Relaxed structures from a DFT study of these cases:
- MoO2Cl2 adsorbed on a full inhibitor layer of acetic acid (bound by AcOH → C2H3O2* + ½ H2; 7.4 per nm²) on bare W(110)
- the reaction MoO2Cl2 → MoO2Cl* + Cl* at a full inhibitor layer of acetic acid (bound by AcOH → C2H3O2* + ½ H2; 7.4 per nm²) on bare W(110)
- the reaction [C2H3O2]* + MoO2Cl2 → Cl* + [C2H3O2]MoO2Cl* at a full inhibitor layer of acetic acid (bound by AcOH → C2H3O2* + ½ H2; 7.4 per nm²) on bare W(110)
- the reaction MoO2Cl2 → MoOCl2* + O* at a full inhibitor layer of acetic acid (bound by AcOH → C2H3O2* + ½ H2; 7.4 per nm²) on bare W(110)
- MoO2Cl2 adsorbed on a full inhibitor layer of acetic acid (bound by AcOH → C2H3O2* + ½ H2; 7.4 per nm²), less one molecule per cell, on bare W(110)
- the reaction [C2H3O2]* + MoO2Cl2 → Cl* + [C2H3O2]MoO2Cl* at a full inhibitor layer of acetic acid (bound by AcOH → C2H3O2* + ½ H2; 7.4 per nm²), less one molecule per cell, on bare W(110)
- the reaction MoO2Cl2 → MoO2Cl* + Cl* at a full inhibitor layer of acetic acid (bound by AcOH → C2H3O2* + ½ H2; 7.4 per nm²), less one molecule per cell, on bare W(110)

They can include metastable forms and reference structures, such as a clean host or a free molecule. Learned potentials proposed many of the starting structures, and made any amorphous part.

A slab (C20Cl2H30MoO22W84), relaxed in r2SCAN+rVV10 with the first 42 atoms held:
159
Lattice="12.9382 0 0 -5.9863 11.47 0 0 0 30" pbc="T T F"
W 3.862 0.273 6
W 11.586 0.819 6
W 6.373 1.365 6
W 1.159 1.912 6
W 8.883 2.458 6
W 3.669 3.004 6
W -1.545 3.55 6
W 6.179 4.096 6
W 0.965 4.643 6
W 8.69 5.189 6
W 3.476 5.735 6
W -1.738 6.281 6
W 5.986 6.827 6
W 0.772 7.374 6
W 8.497 7.92 6
W 3.283 8.466 6
W -1.931 9.012 6
W 5.793 9.558 6
W 0.579 10.104 6
W -4.635 10.651 6
W 3.09 11.197 6
W 0 0 8.235
W 7.724 0.546 8.235
W 2.51 1.092 8.235
W 10.235 1.639 8.235
W 5.021 2.185 8.235
W -0.193 2.731 8.235
W 7.531 3.277 8.235
W 2.317 3.823 8.235
W 10.042 4.37 8.235
W 4.828 4.916 8.235
W -0.386 5.462 8.235
W 7.338 6.008 8.235
W 2.124 6.554 8.235
W -3.09 7.101 8.235
W 4.635 7.647 8.235
W -0.579 8.193 8.235
W 7.145 8.739 8.235
W 1.931 9.285 8.235
W -3.283 9.832 8.235
W 4.441 10.378 8.235
W -0.772 10.924 8.235
W 3.092 11.194 10.448
W 3.858 0.274 10.465
W 11.588 0.817 10.468
W 6.378 1.36 10.476
W 1.165 1.929 10.469
W 8.887 2.452 10.462
W 3.668 3.002 10.455
W -1.554 3.556 10.459
W 6.183 4.087 10.458
W 0.968 4.64 10.452
W 8.684 5.196 10.459
W 3.472 5.723 10.463
W -1.736 6.282 10.461
W 5.983 6.833 10.462
W 0.77 7.368 10.48
W 8.496 7.924 10.457
W 3.279 8.466 10.465
W -1.931 9.01 10.45
W 5.796 9.566 10.477
W 0.579 10.104 10.462
W -4.63 10.654 10.47
W -0.189 2.766 12.648
W 4.838 4.912 12.643
W -0.006 0.051 12.665
W 7.738 0.524 12.688
W 2.573 1.09 12.677
W 10.189 1.624 12.67
W 5.037 2.179 12.675
W 7.514 3.289 12.663
W 10.028 4.362 12.663
W -0.418 5.455 12.674
W 7.345 6.023 12.659
W 2.101 6.546 12.669
W -3.118 7.118 12.659
W 4.65 7.62 12.652
W -0.598 8.18 12.683
W 7.099 8.805 12.684
W 1.961 9.272 12.662
W -3.292 9.825 12.682
W 4.48 10.355 12.703
W -0.745 10.891 12.654
W 2.327 3.825 12.761
O 7.501 0.337 14.748
O 0.032 0.375 14.744
O 2.694 0.802 14.732
O 10.104 1.878 14.739
O 5.251 2.344 14.728
O -0.246 2.574 14.69
O 7.29 3.224 14.725
O 9.96 4.102 14.724
O 4.998 5.149 14.676
O -0.507 5.662 14.709
O 7.538 6.233 14.736
O 2.087 6.839 14.733
O -3.322 7.011 14.721
O 4.689 7.341 14.745
O 1.959 9.054 14.718
O -3.241 10.051 14.729
O -0.534 10.941 14.714
O -0.675 7.88 14.755
O 6.803 9.059 14.752
O 4.82 10.14 14.753
Cl 2.369 3.842 15.062
C -0.05 1.5 15.329
C 6.24 2.85 15.336
C 9.993 2.991 15.335
C 4.848 6.224 15.325
C -0.67 6.749 15.337
C 8.561 6.679 15.335
C 2.057 7.952 15.337
C 5.824 9.625 15.336
C -3.2 11.164 15.337
C 0.51 11.305 15.335
C 0.154 1.602 16.796
C 6.188 2.999 16.818
C 9.888 3.015 16.823
C 4.859 6.121 16.808
C -0.857 6.65 16.811
C 8.511 6.846 16.818
C 2.139 7.989 16.824
C 5.852 9.677 16.828
C -3.043 11.149 16.82
C 0.527 11.126 16.816
H 1.208 1.847 16.961
H -1.706 5.992 17.003
H 0.178 10.121 17.046
H 8.93 3.457 17.097
H 6.556 3.987 17.087
H 4.255 5.267 17.116
H 5.882 5.941 17.141
H 7.584 7.347 17.091
H 2.941 8.67 17.115
H -2.298 10.402 17.089
H 3.215 0.665 17.196
H 9.96 2.012 17.236
H -0.421 2.427 17.205
H 5.174 2.865 17.192
H 10.674 3.646 17.242
H 2.298 7.003 17.25
H -3.578 7.428 17.163
H 1.217 8.403 17.229
H 5.53 8.713 17.224
H 6.87 9.85 17.175
H 5.178 10.448 17.196
H 1.526 11.282 17.216
H 5.811 0.349 17.28
H -0.083 0.675 17.31
H 6.859 2.273 17.282
H 8.521 5.867 17.304
H 0.016 6.17 17.261
H 4.483 7.013 17.291
H -1.034 7.624 17.261
H -3.988 10.849 17.279
O 2.916 3.021 18.317
Mo 2.017 4.219 19.145
O 2.789 5.737 19.211
Cl -0.236 4.029 19.569

A slab (C20Cl2H30MoO22W84, net moment 1.7 μB), relaxed in r2SCAN+rVV10 with the first 42 atoms held:
159
Lattice="12.9382 0 0 -5.9863 11.47 0 0 0 30" pbc="T T F"
W 3.862 0.273 6
W 11.586 0.819 6
W 6.373 1.365 6
W 1.159 1.912 6
W 8.883 2.458 6
W 3.669 3.004 6
W -1.545 3.55 6
W 6.179 4.096 6
W 0.965 4.643 6
W 8.69 5.189 6
W 3.476 5.735 6
W -1.738 6.281 6
W 5.986 6.827 6
W 0.772 7.374 6
W 8.497 7.92 6
W 3.283 8.466 6
W -1.931 9.012 6
W 5.793 9.558 6
W 0.579 10.104 6
W -4.635 10.651 6
W 3.09 11.197 6
W 0 0 8.235
W 7.724 0.546 8.235
W 2.51 1.092 8.235
W 10.235 1.639 8.235
W 5.021 2.185 8.235
W -0.193 2.731 8.235
W 7.531 3.277 8.235
W 2.317 3.823 8.235
W 10.042 4.37 8.235
W 4.828 4.916 8.235
W -0.386 5.462 8.235
W 7.338 6.008 8.235
W 2.124 6.554 8.235
W -3.09 7.101 8.235
W 4.635 7.647 8.235
W -0.579 8.193 8.235
W 7.145 8.739 8.235
W 1.931 9.285 8.235
W -3.283 9.832 8.235
W 4.441 10.378 8.235
W -0.772 10.924 8.235
W -1.931 9.01 10.449
W 3.092 11.195 10.449
W 3.858 0.274 10.466
W 11.588 0.818 10.469
W 6.377 1.361 10.476
W 1.165 1.928 10.47
W 8.888 2.452 10.463
W 3.668 3.001 10.456
W -1.553 3.556 10.46
W 6.183 4.086 10.458
W 0.968 4.639 10.453
W 8.684 5.196 10.458
W 3.472 5.723 10.462
W -1.735 6.281 10.461
W 5.982 6.833 10.461
W 0.77 7.367 10.479
W 8.496 7.924 10.456
W 3.279 8.467 10.465
W 5.795 9.567 10.477
W 0.579 10.105 10.462
W -4.63 10.654 10.469
W 4.838 4.911 12.64
W -0.007 0.051 12.667
W 7.738 0.523 12.69
W 2.574 1.089 12.681
W 10.189 1.625 12.672
W 5.038 2.178 12.678
W -0.187 2.766 12.652
W 7.517 3.29 12.661
W 10.029 4.364 12.663
W -0.418 5.456 12.678
W 7.345 6.023 12.657
W 2.101 6.545 12.666
W -3.119 7.118 12.657
W 4.649 7.621 12.65
W -0.598 8.181 12.68
W 7.098 8.806 12.682
W 1.961 9.272 12.664
W -3.293 9.824 12.679
W 4.479 10.356 12.703
W -0.744 10.891 12.654
W 2.329 3.824 12.763
O 7.498 0.334 14.749
O 0.028 0.372 14.741
O 2.695 0.791 14.737
O 10.109 1.886 14.742
O 5.259 2.345 14.732
O -0.241 2.57 14.691
O 7.299 3.223 14.722
O 9.964 4.109 14.721
O 5.001 5.147 14.674
O -0.514 5.67 14.712
O 7.532 6.239 14.735
O 2.083 6.832 14.73
O -3.331 7.022 14.717
O 4.686 7.341 14.745
O -0.683 7.887 14.749
O 1.956 9.049 14.724
O -3.242 10.04 14.723
O -0.537 10.939 14.714
O 6.802 9.058 14.751
O 4.818 10.139 14.753
Cl 2.371 3.838 15.072
C -0.052 1.495 15.332
C 6.253 2.846 15.337
C 10.008 3 15.337
C 4.848 6.223 15.32
C 8.55 6.699 15.332
C -0.693 6.758 15.336
C 2.044 7.943 15.336
C 5.821 9.621 15.335
C -3.2 11.15 15.338
C 0.507 11.303 15.336
C 0.148 1.584 16.798
C 6.217 2.986 16.82
C 9.936 3.033 16.827
C 4.853 6.116 16.803
C -0.936 6.668 16.8
C 8.495 6.892 16.811
C 2.098 7.966 16.826
C 5.846 9.667 16.828
C -3.043 11.119 16.82
C 0.523 11.123 16.817
H 1.221 1.71 16.971
H -1.821 6.05 16.953
H 0.169 10.12 17.046
H 9.005 3.519 17.121
H 6.568 3.981 17.089
H 4.257 5.248 17.092
H 5.871 5.939 17.15
H 7.527 7.304 17.088
H -3.651 7.562 17.133
H 2.896 8.638 17.147
H -2.307 10.359 17.079
H 3.224 0.626 17.211
H 9.974 2.028 17.24
H -0.324 2.472 17.206
H 5.212 2.823 17.209
H 10.762 3.628 17.222
H 2.249 6.97 17.232
H -1.095 7.651 17.238
H 1.166 8.367 17.222
H 5.535 8.696 17.218
H 6.86 9.851 17.179
H 5.16 10.426 17.197
H 1.522 11.274 17.217
H 5.809 0.348 17.281
H -0.186 0.684 17.309
H 6.913 2.275 17.269
H 8.613 5.93 17.318
H -0.118 6.14 17.294
H 4.463 7.001 17.29
H -3.992 10.823 17.274
O 3.015 2.76 18.368
O 0.451 4.268 18.588
Mo 2.137 4.143 18.903
Cl 3.232 5.913 19.952

A slab (C20Cl2H30MoO22W84), relaxed in r2SCAN+rVV10 with the first 42 atoms held:
159
Lattice="12.9382 0 0 -5.9863 11.47 0 0 0 30" pbc="T T F"
W 3.862 0.273 6
W 11.586 0.819 6
W 6.373 1.365 6
W 1.159 1.912 6
W 8.883 2.458 6
W 3.669 3.004 6
W -1.545 3.55 6
W 6.179 4.096 6
W 0.965 4.643 6
W 8.69 5.189 6
W 3.476 5.735 6
W -1.738 6.281 6
W 5.986 6.827 6
W 0.772 7.374 6
W 8.497 7.92 6
W 3.283 8.466 6
W -1.931 9.012 6
W 5.793 9.558 6
W 0.579 10.104 6
W -4.635 10.651 6
W 3.09 11.197 6
W 0 0 8.235
W 7.724 0.546 8.235
W 2.51 1.092 8.235
W 10.235 1.639 8.235
W 5.021 2.185 8.235
W -0.193 2.731 8.235
W 7.531 3.277 8.235
W 2.317 3.823 8.235
W 10.042 4.37 8.235
W 4.828 4.916 8.235
W -0.386 5.462 8.235
W 7.338 6.008 8.235
W 2.124 6.554 8.235
W -3.09 7.101 8.235
W 4.635 7.647 8.235
W -0.579 8.193 8.235
W 7.145 8.739 8.235
W 1.931 9.285 8.235
W -3.283 9.832 8.235
W 4.441 10.378 8.235
W -0.772 10.924 8.235
W 5.972 6.813 10.444
W 8.493 7.911 10.447
W -1.928 9.02 10.433
W -4.631 10.662 10.433
W 3.093 11.198 10.446
W 3.852 0.29 10.5
W 11.599 0.815 10.468
W 6.373 1.375 10.482
W 1.172 1.917 10.51
W 8.89 2.456 10.458
W 3.673 3.007 10.507
W -1.542 3.547 10.472
W 6.174 4.088 10.474
W 0.971 4.639 10.481
W 8.685 5.185 10.456
W 3.472 5.727 10.478
W -1.732 6.279 10.453
W 0.776 7.373 10.464
W 3.276 8.469 10.457
W 5.795 9.562 10.459
W 0.576 10.124 10.46
W 7.146 8.732 12.519
W -3.096 7.075 12.637
W -0.59 8.218 12.626
W -3.294 9.804 12.612
W 7.725 0.548 12.669
W 2.504 0.99 12.732
W 10.209 1.634 12.661
W -0.211 2.725 12.691
W 7.515 3.284 12.656
W 10.061 4.361 12.672
W 4.843 5 12.685
W -0.423 5.506 12.661
W 7.366 6.013 12.658
W 2.112 6.555 12.67
W 4.672 7.668 12.656
W 1.97 9.292 12.652
W 4.439 10.373 12.675
W -0.752 10.918 12.678
W -5.977 11.469 12.693
W 5.044 2.222 12.781
W 2.25 3.873 12.808
O 3.302 2.411 13.933
O 7.556 0.339 14.74
O 10.208 1.858 14.708
O 7.461 3.267 14.72
O -0.528 5.865 14.728
O 7.588 6.259 14.737
O 2.163 6.83 14.734
O -3.233 6.917 14.71
O 4.833 7.519 14.73
O -0.666 8.077 14.68
O 2.022 9.047 14.722
O -3.425 9.625 14.667
O 4.614 10.491 14.727
O -0.221 3.01 14.77
O 10.044 4.08 14.755
O 4.978 5.298 14.753
O -0.475 10.931 14.754
O 6.736 11.163 14.764
O 1.735 4.034 14.858
O 2.792 0.301 15.049
O 5.433 2.435 14.98
C 10.129 2.956 15.335
C 5.031 6.418 15.341
C 8.655 6.599 15.333
C -0.661 6.98 15.312
C 2.178 7.948 15.33
C 0.611 11.234 15.338
C 0.629 3.718 15.393
C 5.664 10.821 15.353
C 6.512 2.918 15.469
C -3.29 10.566 15.485
Mo 3.429 1.976 16.194
C 10.14 2.863 16.825
C 0.308 4.221 16.755
H -0.751 4.44 16.791
C 5.38 6.496 16.788
C 8.643 6.678 16.824
C -0.811 7.072 16.798
C 2.446 7.968 16.8
C 5.642 10.753 16.843
C 0.783 10.882 16.777
C 6.716 3.072 16.937
H 0.908 5.102 16.948
H -2.881 9.131 16.941
C -3.229 10.159 16.921
H 5.871 7.447 16.981
H -1.234 8.042 17.046
H 3.396 8.484 16.96
H 0.235 9.964 16.98
H 1.842 10.765 16.994
H 9.369 2.16 17.141
H 11.103 2.457 17.141
H 7.524 3.78 17.098
H 6.017 5.663 17.063
H 8.042 7.536 17.13
O 4.51 1.216 17.191
H -1.434 6.27 17.18
H -3.295 6.806 17.214
H 2.505 6.952 17.184
H 5.933 9.744 17.152
H 4.632 10.938 17.206
H 9.979 3.832 17.294
Cl 3.482 4.063 17.316
H 8.181 5.79 17.252
H 0.155 6.984 17.291
H 1.683 8.529 17.332
H -4.234 10.201 17.342
H 6.353 11.459 17.266
H 6.338 0.181 17.413
Cl 1.498 1.432 17.435
H 7.015 2.114 17.365
H 5.803 3.388 17.436
H 4.488 6.427 17.403
H 0.55 3.48 17.511
H -2.595 10.802 17.521

A slab (C20Cl2H30MoO22W84), relaxed in r2SCAN+rVV10 with the first 42 atoms held:
159
Lattice="12.9382 0 0 -5.9863 11.47 0 0 0 30" pbc="T T F"
W 3.862 0.273 6
W 11.586 0.819 6
W 6.373 1.365 6
W 1.159 1.912 6
W 8.883 2.458 6
W 3.669 3.004 6
W -1.545 3.55 6
W 6.179 4.096 6
W 0.965 4.643 6
W 8.69 5.189 6
W 3.476 5.735 6
W -1.738 6.281 6
W 5.986 6.827 6
W 0.772 7.374 6
W 8.497 7.92 6
W 3.283 8.466 6
W -1.931 9.012 6
W 5.793 9.558 6
W 0.579 10.104 6
W -4.635 10.651 6
W 3.09 11.197 6
W 0 0 8.235
W 7.724 0.546 8.235
W 2.51 1.092 8.235
W 10.235 1.639 8.235
W 5.021 2.185 8.235
W -0.193 2.731 8.235
W 7.531 3.277 8.235
W 2.317 3.823 8.235
W 10.042 4.37 8.235
W 4.828 4.916 8.235
W -0.386 5.462 8.235
W 7.338 6.008 8.235
W 2.124 6.554 8.235
W -3.09 7.101 8.235
W 4.635 7.647 8.235
W -0.579 8.193 8.235
W 7.145 8.739 8.235
W 1.931 9.285 8.235
W -3.283 9.832 8.235
W 4.441 10.378 8.235
W -0.772 10.924 8.235
W 3.672 3.006 10.441
W 3.866 0.267 10.466
W 11.581 0.814 10.466
W 6.391 1.375 10.471
W 1.155 1.912 10.462
W 8.892 2.464 10.463
W -1.553 3.542 10.468
W 6.185 4.094 10.46
W 0.966 4.634 10.459
W 8.684 5.194 10.462
W 3.478 5.735 10.455
W -1.735 6.279 10.463
W 5.98 6.836 10.463
W 0.764 7.365 10.47
W 8.499 7.923 10.465
W 3.277 8.472 10.47
W -1.935 9.009 10.454
W 5.798 9.567 10.471
W 0.569 10.099 10.468
W -4.629 10.65 10.487
W 3.091 11.198 10.464
W 7.736 0.567 12.62
W 2.544 1.099 12.645
W 5.006 2.206 12.647
W -0.722 10.891 12.621
W 10.203 1.634 12.709
W -0.172 2.712 12.669
W 7.506 3.284 12.691
W 2.315 3.837 12.671
W 10.026 4.364 12.661
W 4.81 4.927 12.657
W -0.419 5.46 12.663
W 7.343 6.007 12.66
W 2.104 6.532 12.65
W -3.116 7.122 12.663
W 4.666 7.652 12.666
W -0.607 8.184 12.69
W 7.146 8.757 12.672
W 1.928 9.235 12.661
W -3.234 9.853 12.704
W 4.409 10.388 12.727
W -5.976 11.466 12.694
O 0.668 11.447 14.403
O 2.548 0.954 14.704
O 10.28 1.959 14.745
O 5.154 2.332 14.707
O 0.056 2.857 14.735
O 2.107 3.726 14.727
O 9.995 4.164 14.735
O 4.878 5.154 14.716
O -0.489 5.657 14.739
O 7.535 6.163 14.735
O 2.119 6.722 14.72
O -3.345 7.006 14.732
O 4.747 7.374 14.745
O -0.72 7.87 14.75
O 1.834 8.927 14.731
O 7.169 8.98 14.727
O 7.225 3.149 14.772
O -3.152 10.217 14.806
O 7.022 11.198 14.762
Cl 4.26 10.396 15.05
C 6.144 2.809 15.341
C 10.183 3.066 15.346
C 1.089 3.282 15.334
C 4.867 6.261 15.332
C 8.55 6.622 15.338
C -0.69 6.75 15.344
C 2.035 7.831 15.331
C 7.012 10.074 15.353
C -3.292 11.354 15.359
H -1.074 10.212 15.744
C 0.767 11.288 15.666
O 7.748 0.318 16.309
C -0.273 10.536 16.4
C 2.718 0.024 16.848
C 5.993 2.954 16.815
C 10.279 3.084 16.831
C 1.1 3.288 16.827
C 5.012 6.218 16.818
C -0.913 6.706 16.821
C 8.514 6.714 16.828
C 2.225 7.845 16.808
H 0.186 9.654 16.843
C 6.841 9.999 16.834
H 5.037 3.435 17.018
H -1.731 6.016 17.026
H 3.122 8.428 17.028
H 6.029 9.305 17.046
H 3.451 0.786 17.115
H -2 3.892 17.149
H 5.927 5.684 17.064
H 7.559 7.126 17.146
H 1.746 0.387 17.181
H 10.648 2.129 17.201
H 0.391 2.563 17.22
H 2.106 3.088 17.192
H 6.811 3.522 17.248
H 0.805 4.282 17.173
H 2.336 6.835 17.19
H 5.037 7.217 17.243
H -3.614 7.34 17.19
H -1.157 7.692 17.208
H -0.646 11.137 17.233
H 5.976 1.974 17.292
H 9.29 3.271 17.257
H 4.184 5.655 17.251
H 8.611 5.712 17.258
H -0.026 6.326 17.329
H 1.408 8.339 17.325
H 7.748 9.609 17.298
H -3.037 10.555 17.344
H 6.577 10.966 17.251
Mo 8.539 0.018 18.12
O 4.253 11.406 18.12
O 1.796 10.149 18.843
Cl 7.93 1.866 19.358

A slab (C20Cl2H30MoO22W84), relaxed in r2SCAN+rVV10 with the first 42 atoms held:
159
Lattice="12.9382 0 0 -5.9863 11.47 0 0 0 30" pbc="T T F"
W 3.862 0.273 6
W 11.586 0.819 6
W 6.373 1.365 6
W 1.159 1.912 6
W 8.883 2.458 6
W 3.669 3.004 6
W -1.545 3.55 6
W 6.179 4.096 6
W 0.965 4.643 6
W 8.69 5.189 6
W 3.476 5.735 6
W -1.738 6.281 6
W 5.986 6.827 6
W 0.772 7.374 6
W 8.497 7.92 6
W 3.283 8.466 6
W -1.931 9.012 6
W 5.793 9.558 6
W 0.579 10.104 6
W -4.635 10.651 6
W 3.09 11.197 6
W 0 0 8.235
W 7.724 0.546 8.235
W 2.51 1.092 8.235
W 10.235 1.639 8.235
W 5.021 2.185 8.235
W -0.193 2.731 8.235
W 7.531 3.277 8.235
W 2.317 3.823 8.235
W 10.042 4.37 8.235
W 4.828 4.916 8.235
W -0.386 5.462 8.235
W 7.338 6.008 8.235
W 2.124 6.554 8.235
W -3.09 7.101 8.235
W 4.635 7.647 8.235
W -0.579 8.193 8.235
W 7.145 8.739 8.235
W 1.931 9.285 8.235
W -3.283 9.832 8.235
W 4.441 10.378 8.235
W -0.772 10.924 8.235
W -1.943 8.997 10.442
W 3.865 0.272 10.461
W 11.586 0.813 10.46
W 6.385 1.386 10.457
W 1.162 1.914 10.468
W 8.888 2.454 10.47
W 3.673 3.007 10.451
W -1.55 3.545 10.466
W 6.18 4.092 10.465
W 0.969 4.636 10.465
W 8.686 5.191 10.461
W 3.476 5.736 10.461
W -1.733 6.277 10.464
W 5.978 6.835 10.465
W 0.767 7.366 10.476
W 8.497 7.918 10.463
W 3.274 8.477 10.472
W 5.8 9.564 10.472
W 0.575 10.111 10.457
W -4.633 10.648 10.485
W 3.091 11.198 10.463
W -0.754 10.913 12.543
W 7.717 0.535 12.685
W 2.56 1.091 12.659
W 10.239 1.641 12.683
W 5.027 2.184 12.682
W -0.166 2.714 12.671
W 7.511 3.289 12.677
W 2.323 3.842 12.687
W 10.036 4.361 12.67
W 4.807 4.925 12.662
W -0.416 5.459 12.67
W 7.344 6.012 12.657
W 2.103 6.543 12.665
W -3.116 7.114 12.667
W 4.658 7.653 12.666
W -0.61 8.19 12.672
W 7.15 8.754 12.681
W 1.909 9.274 12.673
W -3.252 9.833 12.689
W 4.428 10.386 12.723
W -5.969 11.463 12.695
O 7.74 0.446 14.714
O 2.599 0.918 14.726
O 10.281 1.93 14.717
O 5.227 2.356 14.746
O 0.056 2.848 14.736
O 2.109 3.712 14.743
O 10.011 4.136 14.747
O 4.871 5.157 14.722
O -0.489 5.676 14.739
O 7.524 6.168 14.731
O -3.348 6.99 14.735
O 4.734 7.377 14.74
O -0.718 7.889 14.741
O 1.844 8.98 14.707
O 7.181 8.985 14.737
O 7.271 3.238 14.759
O 2.105 6.774 14.757
O -3.093 10.18 14.781
O 7.053 11.206 14.763
Cl 4.313 10.37 15.047
C 10.168 3.023 15.34
C 1.089 3.263 15.344
C 4.834 6.267 15.334
C 8.543 6.614 15.338
C -0.69 6.772 15.341
C 2.013 7.896 15.341
H -0.155 10.09 15.287
C 6.219 2.861 15.357
C 7.036 10.084 15.359
C -3.211 11.305 15.358
H 5.234 0.254 15.619
C 7.302 0.06 15.815
C -0.046 10.956 15.948
C 6.125 2.987 16.843
C 10.199 2.987 16.83
C 1.092 3.241 16.836
C 4.901 6.234 16.825
C -0.915 6.729 16.817
C 8.502 6.694 16.828
C 2.12 7.998 16.822
C 6.876 10.022 16.844
C -3.118 11.402 16.849
O 8.04 0.249 16.866
H -1.747 6.055 17.017
H -0.266 10.659 16.972
H 3.592 0.703 17.114
H 5.127 3.334 17.108
H 5.796 5.695 17.13
H 3.017 8.579 17.057
H 6.04 9.362 17.075
H 1.905 0.251 17.248
H 10.632 2.048 17.17
H 0.456 2.438 17.204
H 9.177 3.049 17.212
H 2.109 3.133 17.208
H 6.881 3.668 17.225
H 10.763 3.833 17.221
H 0.687 4.188 17.202
H 4.043 5.677 17.208
H 8.655 5.695 17.248
H 7.526 7.052 17.15
H 4.906 7.236 17.244
H -3.658 7.357 17.196
H -1.135 7.72 17.207
H 1.269 8.547 17.225
H 6.278 2.018 17.322
H -0.037 6.327 17.322
H 2.184 7.022 17.294
H 7.773 9.605 17.304
H -2.834 10.451 17.293
H 6.659 11.004 17.255
Mo 2.402 11.188 18.697
O 3.96 10.512 18.821
O 1.157 10.141 19.194
Cl 8.253 1.759 19.761

A slab (C20H30O20W84), relaxed in r2SCAN+rVV10 with the first 42 atoms held:
154
Lattice="12.9382 0 0 -5.9863 11.47 0 0 0 25" pbc="T T F"
W 3.862 0.273 6
W 11.586 0.819 6
W 6.373 1.365 6
W 1.159 1.912 6
W 8.883 2.458 6
W 3.669 3.004 6
W -1.545 3.55 6
W 6.179 4.096 6
W 0.965 4.643 6
W 8.69 5.189 6
W 3.476 5.735 6
W -1.738 6.281 6
W 5.986 6.827 6
W 0.772 7.374 6
W 8.497 7.92 6
W 3.283 8.466 6
W -1.931 9.012 6
W 5.793 9.558 6
W 0.579 10.104 6
W -4.635 10.651 6
W 3.09 11.197 6
W 0 0 8.235
W 7.724 0.546 8.235
W 2.51 1.092 8.235
W 10.235 1.639 8.235
W 5.021 2.185 8.235
W -0.193 2.731 8.235
W 7.531 3.277 8.235
W 2.317 3.823 8.235
W 10.042 4.37 8.235
W 4.828 4.916 8.235
W -0.386 5.462 8.235
W 7.338 6.008 8.235
W 2.124 6.554 8.235
W -3.09 7.101 8.235
W 4.635 7.647 8.235
W -0.579 8.193 8.235
W 7.145 8.739 8.235
W 1.931 9.285 8.235
W -3.283 9.832 8.235
W 4.441 10.378 8.235
W -0.772 10.924 8.235
W 11.602 0.834 10.437
W 3.265 8.454 10.45
W 3.866 0.272 10.475
W 6.387 1.376 10.474
W 1.165 1.915 10.471
W 8.887 2.453 10.474
W 3.675 3.004 10.457
W -1.553 3.549 10.467
W 6.18 4.09 10.467
W 0.968 4.637 10.468
W 8.685 5.191 10.465
W 3.476 5.734 10.466
W -1.737 6.279 10.464
W 5.977 6.831 10.464
W 0.768 7.367 10.48
W 8.494 7.919 10.465
W -1.938 9.003 10.451
W 5.796 9.561 10.463
W 0.579 10.115 10.47
W -4.628 10.652 10.481
W 3.095 11.197 10.457
W 4.433 10.383 12.542
W -0.738 10.909 12.594
W 12.917 0.007 12.668
W 2.539 1.084 12.678
W 10.242 1.627 12.673
W 5.022 2.191 12.688
W -0.174 2.715 12.674
W 7.509 3.288 12.675
W 2.318 3.841 12.689
W 10.039 4.357 12.679
W 4.802 4.935 12.668
W -0.416 5.459 12.671
W 7.338 6.013 12.658
W 2.102 6.553 12.68
W -3.12 7.112 12.668
W 4.648 7.664 12.667
W -0.605 8.176 12.671
W 7.133 8.761 12.675
W 1.955 9.275 12.668
W -3.275 9.828 12.687
W 7.744 0.525 12.765
H -0.25 10.16 14.634
O 7.701 0.419 14.744
O 10.277 1.87 14.723
O 0.045 2.85 14.747
O 2.101 3.712 14.748
O 4.859 5.204 14.726
O -0.489 5.664 14.743
O 7.518 6.171 14.739
O -3.347 6.978 14.743
O 1.977 9.043 14.721
O 6.717 11.179 14.746
O 2.484 0.856 14.759
O 5.22 2.4 14.751
O 7.278 3.248 14.752
O 10.004 4.08 14.756
O 2.086 6.821 14.788
O 4.716 7.428 14.764
O -0.698 7.88 14.75
O 7.078 8.981 14.756
O -3.233 10.114 14.773
H 5.057 0.275 15.208
C 10.138 2.961 15.343
C 1.078 3.27 15.348
C 4.813 6.308 15.344
C 8.541 6.604 15.342
C -0.685 6.761 15.343
C 6.767 10.06 15.34
C 6.231 2.873 15.357
C 2.049 7.953 15.36
C -3.386 11.221 15.369
C -0.303 10.889 15.475
C 1.079 11.392 15.779
H -0.744 10.346 16.308
C 10.105 2.919 16.835
C 6.184 2.957 16.847
C 1.09 3.269 16.842
C 4.853 6.246 16.837
C -0.923 6.712 16.818
C 8.508 6.67 16.835
C 2.096 8.07 16.849
H 5.28 9.682 16.766
C 6.328 10 16.768
C -3.407 11.252 16.866
O 1.544 11.396 16.907
H -1.73 6.006 17.01
H 5.716 5.661 17.146
H 2.979 8.65 17.125
H 1.678 0.292 17.207
H 3.435 0.357 17.225
H 10.498 1.97 17.19
H 0.323 2.604 17.232
H 2.077 2.979 17.2
H 9.065 2.998 17.161
H 5.158 3.112 17.176
H 6.823 3.766 17.195
H 0.888 4.285 17.193
H 3.963 5.719 17.189
H 8.763 5.686 17.241
H 7.507 6.927 17.171
H -3.71 7.398 17.199
H -1.186 7.696 17.199
H 1.242 8.654 17.193
H 6.381 10.979 17.236
H 6.558 2.02 17.273
H 10.668 3.755 17.251
H -0.034 6.348 17.332
H 2.121 7.097 17.33
H 4.893 7.239 17.277
H 6.906 9.265 17.326
H -3.367 10.244 17.274
